Relaxed surfaces of TaNbO4 (I41/a)

Miller indices refer to the conventional cell with roughly a = 13.7 Å, c = 6.0 Å. A slab's termination, or an adsorbate's site, needn't be the most stable one. Unless it was free, the lattice is the bulk crystal's, which may come from another functional.

A (100) slab (16 Nb, 64 O and 16 Ta atoms), relaxed in r2SCAN:
96
Lattice="6.0116 0 0 0 13.6819 0 0 0 28.2257" pbc="T T F"
O 3.088 1.723 7.574
O 6.006 1.723 7.569
O 0.006 8.564 7.569
O 2.923 8.564 7.574
Nb 1.565 1.603 8.631
Nb 4.447 8.444 8.631
O 1.563 3.71 8.732
O 4.448 10.551 8.732
Ta 4.584 1.864 8.826
O 4.444 3.841 8.788
O 4.446 6.43 8.751
O 1.564 6.617 8.803
Ta 1.427 8.705 8.826
O 1.567 10.682 8.788
O 1.566 13.271 8.751
O 4.447 13.458 8.803
Nb 0.133 5.153 9.092
Nb 5.878 11.994 9.092
Ta 2.865 5.151 9.249
Ta 3.147 11.992 9.249
O 0.026 1.731 10.197
O 3.021 1.74 10.19
O 2.99 8.581 10.19
O 5.986 8.572 10.197
O 5.922 5.114 10.952
O 0.09 11.955 10.952
O 3.014 5.125 11.081
O 2.998 11.966 11.081
Ta 2.845 1.716 12.184
Ta 3.167 8.556 12.184
O 1.597 0.17 12.32
O 4.468 0.355 12.264
O 4.471 3.076 12.287
O 1.581 3.256 12.317
O 4.414 7.011 12.32
O 1.544 7.196 12.264
O 1.541 9.917 12.287
O 4.43 10.097 12.317
Nb 0.122 1.704 12.354
Nb 5.89 8.545 12.354
Ta 4.633 5.023 12.538
Nb 1.307 5.237 12.525
Ta 1.379 11.864 12.538
Nb 4.705 12.078 12.525
O 3.012 5.126 13.897
O 2.999 11.967 13.897
O 5.923 5.104 14.056
O 0.088 11.945 14.056
O 3.094 1.737 14.169
O 2.917 8.578 14.169
O 6.005 1.715 14.329
O 0.007 8.556 14.329
Nb 1.699 1.604 15.701
Ta 4.385 1.817 15.688
Nb 4.313 8.445 15.701
Ta 1.627 8.658 15.688
O 1.425 3.585 15.909
O 4.546 3.765 15.939
Nb 2.884 5.137 15.872
O 1.409 6.671 15.905
O 4.587 10.426 15.909
O 1.465 10.605 15.939
Nb 3.128 11.978 15.872
O 4.603 13.512 15.905
Ta 0.161 5.125 16.042
O 4.55 6.486 15.961
Ta 5.851 11.966 16.042
O 1.462 13.327 15.961
O 6.004 1.716 17.145
O 0.008 8.556 17.145
O 3.096 1.727 17.273
O 2.916 8.568 17.273
O 2.98 5.11 18.029
O 5.996 5.101 18.036
O 0.016 11.942 18.036
O 3.032 11.951 18.029
Ta 0.141 1.69 18.977
Ta 5.87 8.53 18.977
Nb 2.872 1.688 19.133
Nb 3.139 8.529 19.133
O 1.442 0.224 19.422
O 4.573 3 19.438
Ta 4.433 4.977 19.4
O 4.57 7.065 19.422
O 1.438 9.841 19.438
Ta 1.578 11.818 19.4
O 4.572 0.411 19.474
O 1.443 3.131 19.494
O 1.44 7.252 19.474
O 4.569 9.972 19.494
Nb 1.441 5.238 19.595
Nb 4.571 12.079 19.595
O 3.012 5.118 20.657
O 5.929 5.118 20.651
O 0.083 11.959 20.651
O 3 11.959 20.657

A (100) slab (16 Nb, 64 O and 16 Ta atoms), relaxed in r2SCAN:
96
Lattice="6.0116 0 0 0 13.6819 0 0 0 28.2478" pbc="T T F"
O 3.08 5.12 7.578
O 6 5.116 7.588
O 0.011 11.957 7.588
O 2.932 11.961 7.578
Nb 1.555 5.237 8.646
Nb 4.457 12.078 8.646
O 1.534 3.122 8.739
O 4.477 9.963 8.739
O 1.536 0.23 8.807
O 4.481 0.414 8.766
O 4.473 2.993 8.79
Ta 4.565 4.976 8.826
O 4.475 7.071 8.807
O 1.531 7.255 8.766
O 1.539 9.834 8.79
Ta 1.446 11.817 8.826
Ta 2.865 1.686 9.126
Ta 3.147 8.527 9.126
Nb 0.128 1.69 9.264
Nb 5.883 8.531 9.264
O 0.006 5.111 10.225
O 3.014 5.093 10.192
O 2.998 11.934 10.192
O 6.005 11.952 10.225
O 3.08 1.726 10.974
O 2.931 8.567 10.974
O 6 1.718 11.101
O 0.012 8.559 11.101
Nb 2.838 5.14 12.206
Nb 3.173 11.981 12.206
O 4.55 3.763 12.298
Ta 0.126 5.134 12.327
O 4.544 6.501 12.299
O 1.409 6.679 12.344
O 1.461 10.604 12.298
Ta 5.886 11.975 12.327
O 1.468 13.341 12.299
O 4.603 13.52 12.344
O 1.395 3.586 12.363
O 4.617 10.427 12.363
Nb 1.676 1.613 12.552
Ta 4.397 1.827 12.563
Nb 4.336 8.454 12.552
Ta 1.614 8.668 12.563
O 5.993 1.71 13.916
O 0.019 8.551 13.916
O 3.103 1.76 14.071
O 2.908 8.601 14.071
O 3.103 5.081 14.176
O 2.908 11.922 14.176
O 5.993 5.131 14.332
O 0.019 11.972 14.332
Ta 4.397 5.014 15.684
Nb 1.676 5.228 15.695
Ta 1.614 11.855 15.684
Nb 4.336 12.069 15.695
O 1.409 0.162 15.904
O 4.544 0.34 15.949
Ta 0.126 1.707 15.921
O 1.395 3.255 15.885
O 4.603 7.003 15.904
O 1.468 7.181 15.949
Ta 5.886 8.548 15.921
O 4.617 10.096 15.885
Nb 2.838 1.701 16.042
O 4.55 3.078 15.95
Nb 3.173 8.542 16.042
O 1.461 9.919 15.95
O 6 5.123 17.147
O 0.012 11.964 17.147
O 3.08 5.115 17.274
O 2.931 11.956 17.274
O 0.006 1.73 18.023
O 6.005 8.571 18.023
O 3.014 1.748 18.056
O 2.998 8.589 18.056
Nb 0.128 5.151 18.984
Nb 5.883 11.992 18.984
Ta 2.865 5.155 19.122
Ta 3.147 11.996 19.122
Ta 4.565 1.865 19.421
O 1.536 6.611 19.441
Ta 1.446 8.706 19.421
O 4.475 13.452 19.441
O 1.534 3.719 19.509
O 4.473 3.848 19.457
O 4.481 6.427 19.481
O 4.477 10.56 19.509
O 1.539 10.689 19.457
O 1.531 13.268 19.481
Nb 1.555 1.604 19.601
Nb 4.457 8.445 19.601
O 3.08 1.721 20.67
O 6 1.725 20.66
O 0.011 8.566 20.66
O 2.932 8.562 20.67

A (110) slab (16 Nb, 64 O and 16 Ta atoms), relaxed in r2SCAN with the first 56 atoms held:
96
Lattice="6.0116 0 0 3.0058 9.6746 0 0 0 34.0163" pbc="T T F"
O 3.042 1.441 11.93
O 2.963 6.289 11.909
O 5.929 1.334 12.035
O 6.13 6.175 12.054
O 4.426 3.755 12.287
O 4.39 8.573 12.291
O 1.539 3.86 12.394
O 7.557 8.718 12.404
Nb 2.834 0.079 13.283
Ta 3.146 4.926 13.275
Nb 5.84 4.758 13.46
Ta 3.146 9.586 13.469
O 4.545 0.977 14.35
O 7.557 5.794 14.339
O 1.42 1.082 14.456
O 4.39 5.939 14.453
O 2.923 3.503 14.708
O 6.13 8.337 14.689
O 6.048 3.397 14.813
O 2.963 8.223 14.834
Nb 4.337 2.33 15.712
Ta 7.375 7.159 15.701
Ta 1.643 2.516 15.879
Nb 4.681 7.344 15.869
O 6.054 1.451 16.747
O 2.969 6.278 16.767
O 2.887 1.338 16.892
O 6.094 6.172 16.873
O 4.627 3.736 17.128
O 7.597 8.592 17.125
O 1.46 3.881 17.242
O 4.472 8.697 17.231
Ta 5.872 0.089 18.112
Nb 3.178 4.916 18.12
Ta 5.872 4.748 18.306
Nb 6.184 9.596 18.297
O 1.46 0.956 19.176
O 7.478 5.814 19.187
O 4.627 1.101 19.29
O 4.592 5.92 19.293
O 2.887 3.5 19.526
O 3.089 8.34 19.545
O 6.054 3.386 19.671
O 5.975 8.234 19.65
Ta 1.643 2.322 20.539
Nb 7.686 7.167 20.549
Nb 4.337 2.507 20.706
Ta 4.369 7.353 20.716
O 6.048 1.441 21.605
O 5.969 6.289 21.584
O 2.923 1.334 21.71
O 3.124 6.175 21.729
O 1.42 3.755 21.962
O 7.396 8.573 21.965
O 4.545 3.86 22.068
O 4.551 8.718 22.079
O 4.437 9.427 7.443
O 1.454 4.544 7.512
O 7.59 9.348 7.486
O 4.546 4.397 7.591
Ta 3.003 0.033 8.427
Ta 2.989 4.784 8.574
Nb 6.034 0.279 8.842
Nb 6.016 5.193 8.791
O 4.31 6.202 9.202
O 4.328 1.321 9.267
O 1.74 1.243 9.431
O 7.753 6.114 9.457
O 6.055 8.413 9.782
O 5.94 3.737 9.942
O 3.011 3.533 9.953
O 2.978 8.522 9.976
Ta 4.693 2.392 10.899
Nb 4.693 7.219 10.886
Nb 1.323 2.488 11
Ta 7.343 7.336 11.014
Nb 5.83 0.064 22.998
Ta 6.183 4.914 22.98
Nb 2.819 4.811 23.113
Ta 6.194 9.649 23.109
O 1.531 1.257 24.025
O 4.537 5.943 24.047
O 7.463 6.155 24.056
O 4.482 1.169 24.215
O 5.784 3.671 24.538
O 3.258 8.51 24.56
O 5.811 8.59 24.749
O 3.174 3.766 24.782
Nb 1.492 2.692 25.161
Nb 7.539 7.612 25.206
Ta 4.506 7.185 25.431
Ta 4.52 2.468 25.568
O 6.068 6.843 26.423
O 2.95 2.05 26.498
O 2.963 6.938 26.486
O 6.093 2.206 26.561

A (101) slab (16 Nb, 64 O and 16 Ta atoms), relaxed in r2SCAN:
96
Lattice="10.1307 0 0 0.8918 10.0914 0 0 0 26.2672" pbc="T T F"
O 7.39 4.553 7.271
O 2.749 9.578 7.752
O 2.59 6.706 7.852
O 10.078 9.559 8.325
O 7.255 1.794 8.407
O 4.646 4.624 8.399
Nb 6.177 3.554 8.467
Ta 8.51 5.5 8.5
Ta 1.409 8.129 8.507
Ta 3.054 0.631 8.654
O 9.955 6.794 8.697
O 4.617 1.955 8.905
O 1.747 4.123 9.145
O 7.346 9.13 9.084
Nb 7.834 0.254 9.325
Nb 2.946 5.479 9.303
O 9.225 4.01 9.475
O 7.156 6.45 9.475
O 4.695 9.189 9.522
O 1.608 1.439 9.632
Ta 5.953 7.846 9.93
Nb 0.365 2.757 10.122
O 4.423 6.51 10.329
O 1.971 8.722 10.296
O 6.271 3.434 10.43
O 9.051 1.365 10.647
Nb 10.709 7.241 10.791
Ta 4.835 2.04 10.894
Nb 7.73 4.813 10.865
Nb 3.286 10.042 11.01
O 6.345 0.758 11.143
O 9.212 8.897 11.082
O 3.65 3.633 11.174
O 1.927 5.791 11.178
O 9.164 6.015 11.73
O 6.531 8.308 11.735
O 0.987 3.275 11.946
O 3.69 1.024 12.117
Nb 4.977 7.078 12.23
O 6.343 5.431 12.368
Ta 8.049 9.523 12.43
O 0.886 0.429 12.54
Ta 9.641 2.008 12.514
O 8.223 3.37 12.456
Ta 2.576 4.456 12.53
O 3.635 8.474 12.456
O 5.494 2.732 12.925
O 0.94 7.805 12.868
O 3.745 5.726 13.342
O 8.299 0.654 13.399
Ta 6.663 4.002 13.737
O 8.353 8.029 13.727
O 1.016 5.088 13.811
Ta 9.728 6.45 13.753
Ta 2.081 9.027 13.838
O 6.495 10.076 13.811
O 2.896 3.027 13.899
Nb 4.262 1.381 14.037
O 5.548 7.434 14.15
O 8.252 5.184 14.321
O 2.708 0.151 14.532
O 10.206 2.444 14.537
O 7.312 2.667 15.089
O 5.589 4.825 15.093
O 2.894 7.7 15.125
O 0.919 9.653 15.185
Nb 6.845 8.507 15.257
Nb 1.509 3.646 15.402
Ta 4.404 6.419 15.373
Nb 8.66 1.217 15.476
O 10.319 7.093 15.62
O 2.968 5.025 15.837
O 4.815 1.948 15.938
O 8.16 9.828 15.971
Nb 8.874 5.701 16.145
Ta 3.286 0.613 16.337
O 7.631 7.02 16.635
O 5.436 9.361 16.745
O 2.082 2.009 16.792
O 10.144 4.448 16.793
Nb 1.405 8.204 16.942
Nb 6.292 2.98 16.965
O 7.492 4.336 17.122
O 2.785 9.419 17.183
O 4.622 6.503 17.363
O 9.415 1.665 17.571
Ta 6.185 7.828 17.613
Ta 7.83 0.329 17.76
Ta 0.729 2.958 17.767
Nb 3.062 4.905 17.801
O 4.592 3.834 17.868
O 1.984 6.664 17.86
O 10.183 8.991 17.942
O 6.649 1.753 18.415
O 7.381 8.971 18.515
O 1.849 3.906 18.996

A (121) slab (24 Nb, 96 O and 24 Ta atoms), relaxed in r2SCAN:
144
Lattice="10.1307 0 0 2.6755 12.9519 0 0 0 29.3314" pbc="T T F"
O 8.609 11.363 7.366
O 1.578 2.309 7.712
O 8.25 0.812 8.052
O 11.58 11.004 8.408
Nb 10.008 12.057 8.441
O 4.094 12.246 8.655
Nb 2.706 1.065 8.823
O 4.299 2.278 8.898
Ta 7.474 10.836 8.92
Nb 1.24 3.521 9.074
O 11.143 5.516 9.143
O 3.734 9.363 9.074
O 7.31 3.208 9.173
O 6.698 12.49 9.395
Nb 3.037 11.041 9.509
O 6.313 9.502 9.712
Ta 8.41 1.587 9.796
O 3.476 6.654 9.821
O 6.195 6.509 9.926
O 9.209 10.307 9.862
O 9.825 3.006 10.018
Ta 4.873 8.079 10.04
O 7.115 0.147 10.101
Ta 6.527 4.573 10.143
O 9.77 0.326 10.518
O 2.513 4.022 10.515
Ta 2.002 5.956 10.706
Ta 3.673 2.391 10.757
O 2.261 0.994 10.944
O 8.715 7.813 10.9
Nb 8.176 12.229 10.916
O 11.713 10.57 11.03
O 5.102 3.998 11.126
Ta 10.222 9.183 11.129
O 4.141 11.294 11.284
O 7.868 4.91 11.382
O 11.505 7.733 11.361
O 5.078 1.199 11.53
O 7.81 2.088 11.692
Nb 7.318 6.997 11.752
O 4.038 8.366 11.794
Nb 5.642 9.759 11.861
Ta 0.926 0.095 11.994
O 10.664 5.18 12.05
Nb 9.407 3.535 12.164
O 6.907 11.418 12.212
O 3.204 5.794 12.407
O 9.624 12.352 12.528
O 0.451 2.081 12.633
O 3.231 2.925 12.843
O 6.912 8.674 12.844
O 9.516 9.42 12.922
Nb 10.936 10.984 12.9
Ta 6.577 1.375 13.102
Nb 4.559 4.642 13.209
O 6.063 6.105 13.177
Nb 2.707 7.749 13.192
O 12.438 12.428 13.344
O 2.309 0.245 13.476
O 5.879 3.179 13.543
O 8.692 6.85 13.487
O 2.122 9.705 13.718
O 5.005 10.423 13.826
Ta 10.003 5.43 13.944
O 8.64 3.984 14.048
O 5.134 0.444 14.113
Nb 2.003 2.325 14.18
Ta 6.374 12.014 14.206
O 11.467 6.895 14.271
Ta 8.258 8.69 14.389
O 7.97 1.131 14.531
O 4.237 7.703 14.622
O 7.677 10.567 14.71
O 1.269 4.187 14.801
Ta 3.657 9.58 14.942
Ta 5.54 6.256 15.125
O 10.578 11.375 15.061
Nb 7.236 2.993 15.152
O 4.105 4.874 15.218
O 0.599 1.334 15.283
Ta 12.042 12.84 15.387
O 6.91 7.847 15.505
O 9.792 8.565 15.614
O 3.36 2.139 15.789
O 3.222 11.42 15.845
O 6.93 5.073 15.855
O 9.607 5.842 15.988
Nb 4.68 0.676 16.122
Nb 9.207 10.521 16.139
Ta 2.662 3.943 16.229
O 5.851 12.165 16.154
Nb 11.109 7.286 16.431
O 2.398 8.85 16.409
O 6.008 2.393 16.488
O 5.003 9.596 16.487
O 8.788 3.237 16.699
O 2.29 5.918 16.803
O 8.71 12.476 16.924
O 5.007 6.852 17.119
Nb 9.962 1.783 17.167
O 8.706 0.138 17.281
Ta 8.313 5.223 17.337
Nb 6.272 8.511 17.47
O 7.876 9.904 17.537
O 1.429 3.23 17.639
Nb 4.597 11.273 17.579
O 4.161 4.119 17.801
O 1.371 0.408 17.949
O 7.774 6.976 18.048
O 10.54 10.537 17.97
O 4.137 1.32 18.205
Ta 11.823 9.087 18.202
O 10.332 7.7 18.302
O 6.978 4.324 18.387
Nb 3.739 6.041 18.416
O 3.199 10.457 18.431
Ta 5.566 2.928 18.574
Ta 9.913 12.314 18.626
O 6.726 1.296 18.816
O 9.6 4.992 18.813
Ta 2.712 0.745 19.188
O 2.124 5.171 19.231
O 9.544 2.312 19.314
Ta 7.042 10.19 19.291
O 5.72 11.761 19.406
Ta 0.829 3.731 19.535
O 2.706 7.962 19.469
O 8.438 11.616 19.51
O 5.601 8.768 19.619
Nb 8.877 7.229 19.823
O 5.216 5.78 19.936
O 1.929 2.11 20.158
O 10.902 12.754 20.189
Nb 7.999 1.797 20.257
O 8.181 8.907 20.258
O 4.94 3.04 20.433
Ta 4.441 7.434 20.412
Nb 6.533 4.253 20.509
O 7.82 6.024 20.676
Nb 1.907 6.213 20.89
O 10.466 7.266 20.924
O 0.989 4.506 21.28
O 7.661 3.009 21.619
O 3.306 6.907 21.966
